Relaxed surfaces of MgSb2O6 (P-31m)

Miller indices refer to the conventional cell with roughly a = 5.2 Å, c = 4.3 Å. A slab's termination, or an adsorbate's site, needn't be the most stable one. Unless it was free, the lattice is the bulk crystal's, which may come from another functional.

A (0001) slab (6 Mg, 36 O and 12 Sb atoms), relaxed in r2SCAN+rVV10:
54
Lattice="5.1659 0 0 0 8.9477 0 0 0 27.7986" pbc="T T F"
Mg 0.032 0 7.97
O 1.926 0 8.289
O 4.205 1.612 8.297
O 1.593 2.722 8.271
O 4.502 4.474 8.298
O 1.593 6.226 8.271
O 4.205 7.336 8.297
Sb 2.568 1.524 9.427
Sb 0.015 3.016 9.363
Sb 0.015 5.932 9.363
Sb 2.568 7.424 9.427
O 3.388 0 10.43
O 0.85 1.506 10.446
O 0.85 7.441 10.446
O 3.499 2.922 10.459
O 0.831 4.474 10.471
O 3.499 6.026 10.459
Mg 2.594 4.474 11.631
Mg 5.16 0 11.69
O 1.815 0 12.842
O 4.255 1.562 12.839
O 1.681 2.895 12.826
O 4.395 4.474 12.823
O 1.681 6.052 12.826
O 4.255 7.385 12.839
Sb 2.581 1.491 13.912
Sb 0.002 2.982 13.886
Sb 0.002 5.965 13.886
Sb 2.581 7.456 13.912
O 3.354 0 14.975
O 0.902 1.579 14.972
O 3.494 2.912 14.959
O 0.768 4.474 14.956
O 3.494 6.036 14.959
O 0.902 7.369 14.972
Mg 2.589 4.474 16.108
Mg 5.155 0 16.167
O 1.752 0 17.328
O 4.25 1.552 17.34
O 4.25 7.396 17.34
O 1.733 2.967 17.352
O 4.361 4.474 17.369
O 1.733 5.98 17.352
Sb 2.568 1.458 18.435
Sb 0.015 2.95 18.371
Sb 0.015 5.997 18.371
Sb 2.568 7.489 18.435
O 3.247 0 19.5
O 0.99 1.752 19.528
O 3.544 2.862 19.501
O 0.657 4.474 19.51
O 3.544 6.086 19.501
O 0.99 7.195 19.528
Mg 2.551 4.474 19.829

A (0001) slab (3 Mg, 18 O and 6 Sb atoms), relaxed in r2SCAN+rVV10 with the first 9 atoms held:
27
Lattice="5.1659 0 0 -2.583 4.4738 0 0 0 26.6172" pbc="T T F"
Mg 0 0 11.653
O 1.81 0 12.834
O -0.905 1.568 12.834
O 1.678 2.906 12.834
Sb 2.583 1.491 13.899
Sb 0 2.983 13.899
O 3.356 0 14.964
O 0.905 1.568 14.964
O -1.678 2.906 14.964
O 1.915 0 8.097
O -0.957 1.658 8.097
O 1.626 2.816 8.097
Mg 0 0 8.548
Sb 2.583 1.491 9.25
Sb 0 2.983 9.25
O 3.58 0 10.184
O 0.793 1.374 10.184
O -1.79 3.1 10.184
Mg 0 0 16.375
O 1.808 0 17.333
O -0.904 1.566 17.333
O 1.679 2.908 17.333
Sb 2.583 1.491 18.472
Sb 0 2.983 18.472
O 3.299 0 19.491
O 0.933 1.616 19.491
O -1.65 2.857 19.491
